Relaxed structures: Fm-3m Ag(111) on P63/mmc InGaO3(0001)

8 cells of Ag(111) on 6 of InGaO3(0001), with [10-1] along [01-10]; the film is strained by −0.4% and −0.4% in the plane and +0.4% along its normal. The learned potential PET-MAD placed the film on the substrate, for up to three pairs of terminations. DFT then relaxed up to 6 Å on each side of the interface, with the rest of the substrate held and the rest of the film rigid, and the same atoms of each slab alone.

The interface (Ag40Ga18In18O54), relaxed in r2SCAN+rVV10:
130
Lattice="-4.9823 -2.8765 0 4.9823 -8.6296 0 0 0 44.8" pbc="T T F"
O 1.264 -8.862 7.118
O -0.396 -5.986 7.118
O -2.057 -3.109 7.118
Ga 0.373 -7.459 7.819
Ga -1.288 -4.582 7.819
Ga -2.949 -1.706 7.819
O 0.043 -7.645 9.6
O -1.617 -4.769 9.6
O -3.278 -1.892 9.6
O 3.28 -7.694 9.682
O 1.619 -4.818 9.682
O -0.042 -1.941 9.682
In 3.279 -5.777 10.638
In 1.618 -2.9 10.638
In -0.042 -0.024 10.638
In 1.691 -8.611 10.794
In 0.03 -5.734 10.794
In -1.631 -2.858 10.794
O 0.01 -9.581 11.725
O -1.651 -6.705 11.725
O -3.312 -3.828 11.725
O 3.31 -9.593 11.801
O 1.65 -6.716 11.801
O -0.011 -3.84 11.801
Ga 0 -9.588 13.719
O 1.661 -8.629 13.719
Ga -1.661 -6.712 13.719
Ga 1.661 -6.712 13.719
O 0 -5.753 13.719
O 3.321 -5.753 13.719
Ga -3.322 -3.835 13.719
Ga 0 -3.835 13.719
O -1.661 -2.876 13.719
O 1.661 -2.876 13.719
Ga -1.661 -0.959 13.719
O 0 0 13.719
O 0 -9.588 15.674
O -1.661 -6.712 15.674
O 1.661 -6.712 15.674
O -3.322 -3.835 15.674
O 0 -3.835 15.674
O -1.661 -0.959 15.674
In 1.661 -8.629 16.726
In 0 -5.753 16.726
In 3.321 -5.753 16.726
In -1.661 -2.876 16.726
In 1.661 -2.876 16.726
In 0 0 16.726
O 0 -7.671 17.777
O 3.322 -7.671 17.777
O -1.661 -4.794 17.777
O 1.661 -4.794 17.777
O -3.321 -1.918 17.777
O 0 -1.918 17.777
O 1.661 -8.629 19.732
Ga 0 -7.671 19.732
Ga 3.322 -7.671 19.732
O 0 -5.753 19.732
O 3.321 -5.753 19.732
Ga -1.661 -4.794 19.732
Ga 1.661 -4.794 19.732
O -1.661 -2.876 19.732
O 1.661 -2.876 19.732
Ga -3.321 -1.918 19.732
Ga 0 -1.918 19.732
O 0 0 19.732
O 3.256 -7.695 21.666
O 1.598 -4.82 21.664
O -0.066 -1.94 21.667
O 0.064 -7.646 21.763
O -1.593 -4.764 21.758
O -3.258 -1.892 21.763
In 1.675 -2.908 22.536
In 3.335 -5.788 22.551
In 0.011 -0.032 22.555
In 1.615 -8.603 22.91
In -0.046 -5.725 22.9
In -1.704 -2.846 22.909
O -0.055 -9.777 23.834
O -1.722 -6.891 23.824
O -3.368 -4.027 23.823
O 3.33 -9.239 23.963
O 1.663 -6.359 23.959
O 0.015 -3.494 23.96
Ga 0.791 -2.203 25.248
Ga 4.109 -7.947 25.279
Ga 2.443 -5.063 25.251
O 3.35 -6.455 26.104
O 1.692 -3.596 26.137
O 0.02 -0.748 26.101
Ag -1.944 -5.674 28.195
Ag 0.522 -4.243 28.219
Ag 0.575 -9.969 28.292
Ag 3.008 -8.569 28.302
Ag 0.543 -7.109 28.268
Ag 3.061 -5.708 28.32
Ag -1.945 -2.8 28.27
Ag 0.534 -1.316 28.319
Ag 2.205 -9.987 30.626
Ag -0.291 -8.533 30.627
Ag 4.687 -8.53 30.629
Ag 2.195 -7.097 30.628
Ag -0.3 -5.649 30.57
Ag -2.783 -4.238 30.598
Ag 2.2 -4.226 30.581
Ag -0.279 -2.789 30.601
Ag 1.374 -8.545 32.969
Ag -1.117 -7.107 32.969
Ag 3.865 -7.107 32.969
Ag 1.374 -5.669 32.969
Ag -1.117 -4.231 32.969
Ag -3.608 -2.792 32.969
Ag 1.374 -2.792 32.969
Ag -1.117 -1.354 32.969
Ag 0.545 -9.987 35.327
Ag 3.036 -8.549 35.327
Ag 0.545 -7.111 35.327
Ag -1.946 -5.673 35.327
Ag 3.036 -5.673 35.327
Ag 0.545 -4.234 35.327
Ag -1.946 -2.796 35.327
Ag 0.545 -1.358 35.327
Ag 2.205 -9.984 37.695
Ag -0.286 -8.546 37.695
Ag 4.697 -8.546 37.695
Ag 2.205 -7.108 37.695
Ag -0.286 -5.67 37.695
Ag -2.777 -4.231 37.695
Ag 2.205 -4.231 37.695
Ag -0.286 -2.793 37.695

The strained slab of Fm-3m Ag(111) alone (Ag40), relaxed in r2SCAN+rVV10:
40
Lattice="-4.9823 -2.8765 0 4.9823 -8.6296 0 0 0 23.04" pbc="T T F"
Ag 0.543 -9.975 6.793
Ag 3.033 -8.536 6.794
Ag 0.542 -7.098 6.792
Ag -1.949 -5.66 6.793
Ag 3.035 -5.658 6.798
Ag 0.543 -4.223 6.797
Ag -1.95 -2.785 6.792
Ag 0.541 -1.346 6.792
Ag 2.203 -9.974 9.166
Ag -0.284 -8.537 9.164
Ag 4.696 -8.537 9.164
Ag 2.205 -7.096 9.164
Ag -0.288 -5.658 9.166
Ag -2.779 -4.222 9.166
Ag 2.205 -4.221 9.167
Ag -0.29 -2.784 9.165
Ag 1.375 -8.536 11.521
Ag -1.117 -7.098 11.521
Ag 3.866 -7.098 11.521
Ag 1.375 -5.659 11.521
Ag -1.117 -4.221 11.521
Ag -3.608 -2.783 11.521
Ag 1.375 -2.783 11.521
Ag -1.117 -1.345 11.521
Ag 0.545 -9.978 13.88
Ag 3.037 -8.54 13.88
Ag 0.546 -7.101 13.88
Ag -1.946 -5.663 13.88
Ag 3.037 -5.663 13.88
Ag 0.546 -4.225 13.88
Ag -1.946 -2.787 13.88
Ag 0.546 -1.348 13.88
Ag 2.206 -9.975 16.248
Ag -0.285 -8.537 16.248
Ag 4.697 -8.537 16.248
Ag 2.206 -7.098 16.248
Ag -0.285 -5.66 16.248
Ag -2.776 -4.222 16.248
Ag 2.206 -4.222 16.248
Ag -0.285 -2.784 16.248
